Relaxed surfaces of TaIr (Pmma)

Miller indices refer to the conventional cell with roughly a = 13.7 Å, b = 2.8 Å, c = 4.8 Å. A slab's termination, or an adsorbate's site, needn't be the most stable one. Unless it was free, the lattice is the bulk crystal's, which may come from another functional.

A (100) slab (6 Ir and 6 Ta atoms), relaxed in r2SCAN:
12
Lattice="2.8601 0 0 0 4.828 0 0 0 26.4146" pbc="T T F"
Ta 0 4.741 7.393
Ir 1.43 2.314 7.629
Ir 1.43 4.771 9.646
Ta 0 2.353 9.849
Ir 1.43 1.611 12.054
Ta 0 4.061 12.085
Ta 0 0.767 14.329
Ir 1.43 3.217 14.361
Ta 0 2.475 16.565
Ir 1.43 0.057 16.768
Ir 1.43 2.514 18.785
Ta 0 0.087 19.022

A (001) slab (18 Ir and 18 Ta atoms), relaxed in r2SCAN:
36
Lattice="2.8601 0 0 0 13.7743 0 0 0 28.9658" pbc="T T F"
Ir 1.43 10.331 7.752
Ta 0 7.958 8.21
Ta 0 12.704 8.21
Ir 1.43 1.149 8.869
Ir 1.43 5.738 8.869
Ta 0 3.444 9.203
Ta 0 10.331 10.024
Ir 1.43 8.058 10.536
Ir 1.43 12.603 10.536
Ta 0 1.191 11.155
Ta 0 5.696 11.155
Ir 1.43 3.444 11.775
Ir 1.43 10.331 12.383
Ta 0 8.062 12.965
Ta 0 12.6 12.965
Ir 1.43 1.125 13.584
Ir 1.43 5.763 13.584
Ta 0 3.444 14.13
Ta 0 10.331 14.836
Ir 1.43 8.012 15.382
Ir 1.43 12.65 15.382
Ta 0 1.175 16.001
Ta 0 5.713 16.001
Ir 1.43 3.444 16.583
Ir 1.43 10.331 17.191
Ta 0 8.078 17.811
Ta 0 12.583 17.811
Ir 1.43 1.171 18.43
Ir 1.43 5.716 18.43
Ta 0 3.444 18.942
Ta 0 10.331 19.762
Ir 1.43 8.037 20.097
Ir 1.43 12.625 20.097
Ta 0 1.071 20.755
Ta 0 5.816 20.755
Ir 1.43 3.444 21.213

A (011) slab (30 Ir and 30 Ta atoms), relaxed in r2SCAN:
60
Lattice="5.6116 0 0 0 13.7743 0 0 0 27.4694" pbc="T T F"
Ta 1.733 10.331 7.362
Ir 4.552 10.331 7.462
Ta 3.442 8.177 8.324
Ta 3.442 12.485 8.324
Ir 0.726 8.092 8.36
Ir 0.726 12.569 8.36
Ta 5.249 1.082 9.169
Ta 5.249 5.805 9.169
Ir 2.484 1.075 9.376
Ir 2.484 5.812 9.376
Ta 0.368 10.331 9.807
Ir 3.233 10.331 9.89
Ta 1.548 3.444 10.076
Ir 4.373 3.444 10.275
Ir 4.618 7.866 10.7
Ir 4.618 12.796 10.7
Ta 1.801 8.048 10.842
Ta 1.801 12.614 10.842
Ir 0.473 1.303 11.601
Ir 0.473 5.584 11.601
Ta 3.323 1.163 11.86
Ta 3.323 5.724 11.86
Ta 4.688 10.331 12.236
Ir 1.791 10.331 12.273
Ir 2.099 3.444 12.611
Ta 5.045 3.444 12.862
Ta 0.523 7.989 13.228
Ir 3.322 8.037 13.236
Ir 3.322 12.624 13.236
Ta 0.523 12.673 13.228
Ta 1.954 1.102 14.242
Ir 4.767 1.15 14.233
Ir 4.767 5.737 14.233
Ta 1.954 5.785 14.242
Ta 3.043 10.331 14.608
Ir 0.378 10.331 14.858
Ir 0.686 3.444 15.197
Ta 3.401 3.444 15.234
Ta 4.765 8.051 15.61
Ta 4.765 12.611 15.61
Ir 2.004 8.19 15.868
Ir 2.004 12.471 15.868
Ta 0.675 1.16 16.627
Ta 0.675 5.727 16.627
Ir 3.47 0.979 16.769
Ir 3.47 5.909 16.769
Ir 3.716 10.331 17.194
Ta 0.929 10.331 17.394
Ir 4.855 3.444 17.58
Ta 2.109 3.444 17.663
Ir 5.604 7.962 18.093
Ir 5.604 12.699 18.093
Ta 2.839 7.97 18.3
Ta 2.839 12.692 18.3
Ir 1.751 1.205 19.11
Ta 4.647 1.29 19.145
Ta 4.647 5.598 19.145
Ir 1.751 5.682 19.11
Ir 3.536 3.444 20.007
Ta 0.744 3.444 20.107

A (102) slab (30 Ir and 30 Ta atoms), relaxed in r2SCAN:
60
Lattice="2.8601 0 0 0 27.9685 0 0 0 25.7038" pbc="T T F"
Ir 1.43 20.582 7.542
Ta 0 6.446 7.588
Ir 1.43 11.411 7.871
Ta 0 25.304 7.962
Ta 0 2.041 8.101
Ta 0 13.731 8.207
Ir 1.43 27.672 8.191
Ta 0 18.47 8.265
Ir 1.43 4.307 8.36
Ir 1.43 16.081 8.387
Ta 0 9.171 8.637
Ir 1.43 23.13 8.668
Ir 1.43 6.972 9.74
Ta 0 20.83 9.773
Ta 0 11.518 10.214
Ir 1.43 25.52 10.213
Ir 1.43 2.222 10.424
Ta 0 27.832 10.447
Ir 1.43 13.939 10.519
Ta 0 4.741 10.644
Ta 0 16.31 10.587
Ir 1.43 18.626 10.731
Ta 0 23.323 11.046
Ir 1.43 9.37 11.086
Ta 0 7.19 12.206
Ir 1.43 21.197 12.167
Ir 1.43 11.883 12.572
Ta 0 25.833 12.651
Ir 1.43 0.359 12.773
Ta 0 2.742 12.776
Ta 0 14.159 12.928
Ir 1.43 16.543 12.93
Ir 1.43 5.019 13.132
Ta 0 19.036 13.053
Ta 0 9.712 13.498
Ir 1.43 23.673 13.537
Ir 1.43 7.531 14.618
Ta 0 21.547 14.658
Ir 1.43 26.243 14.973
Ta 0 0.591 15.117
Ta 0 12.16 15.06
Ir 1.43 2.963 15.184
Ir 1.43 14.679 15.28
Ta 0 17.038 15.256
Ta 0 5.383 15.49
Ir 1.43 19.349 15.491
Ta 0 24.04 15.931
Ir 1.43 9.929 15.963
Ir 1.43 21.74 17.035
Ta 0 7.73 17.067
Ir 1.43 0.82 17.317
Ir 1.43 12.594 17.344
Ta 0 26.4 17.439
Ta 0 3.17 17.497
Ir 1.43 17.197 17.513
Ta 0 14.86 17.602
Ta 0 19.566 17.742
Ir 1.43 5.49 17.833
Ta 0 10.456 18.116
Ir 1.43 24.288 18.162

A (111) slab (30 Ir and 30 Ta atoms), relaxed in r2SCAN:
60
Lattice="5.6116 0 0 1.4577 13.9924 0 0 0 26.0623" pbc="T T F"
Ir 4.612 10.06 7.508
Ta 1.777 10.176 7.54
Ta 5.642 0.484 7.599
Ir 2.818 0.601 7.782
Ta 3.553 7.768 7.913
Ir 0.814 7.681 7.983
Ta 5.411 5.209 8.346
Ir 2.634 5.236 8.576
Ir 6.235 12.282 8.611
Ta 3.482 12.133 8.723
Ir 4.782 2.678 8.828
Ta 1.811 2.735 8.866
Ir 3.214 9.547 9.819
Ta 5.992 9.651 9.798
Ir 0.534 0.355 10.028
Ta 3.407 0.251 10.175
Ir 4.652 6.989 10.198
Ta 1.844 7.133 10.376
Ir 0.545 4.597 10.722
Ta 3.401 4.627 10.984
Ta 1.907 11.731 11.083
Ir 4.712 11.706 11.13
Ir 2.107 2.283 11.421
Ta 5.059 2.274 11.512
Ta 4.687 9.094 12.144
Ir 1.834 9.12 12.175
Ir 6.173 13.777 12.536
Ta 3.314 13.735 12.554
Ta 6.133 6.65 12.712
Ir 3.32 6.694 12.729
Ir 4.768 4.269 13.333
Ta 1.955 4.313 13.351
Ir 3.373 11.178 13.526
Ta 6.232 11.22 13.509
Ir 0.642 1.843 13.888
Ta 3.401 1.869 13.919
Ta 3.03 8.689 14.55
Ir 5.981 8.681 14.642
Ir 4.834 13.25 14.932
Ta 2.028 13.224 14.98
Ta 4.688 6.336 15.078
Ir 1.932 6.366 15.34
Ta 0.633 3.83 15.687
Ir 3.436 3.974 15.864
Ta 4.681 10.712 15.887
Ir 1.942 10.608 16.034
Ir 4.874 1.416 16.243
Ta 2.096 1.312 16.264
Ta 6.277 8.229 17.196
Ir 3.307 8.286 17.234
Ta 6.064 12.823 17.34
Ir 5.454 5.727 17.486
Ir 3.311 12.674 17.451
Ta 2.678 5.754 17.716
Ta 4.536 3.195 18.15
Ir 1.662 3.282 18.079
Ir 5.271 10.362 18.28
Ta 0.699 0.787 18.523
Ta 2.447 10.479 18.463
Ir 3.476 0.903 18.554
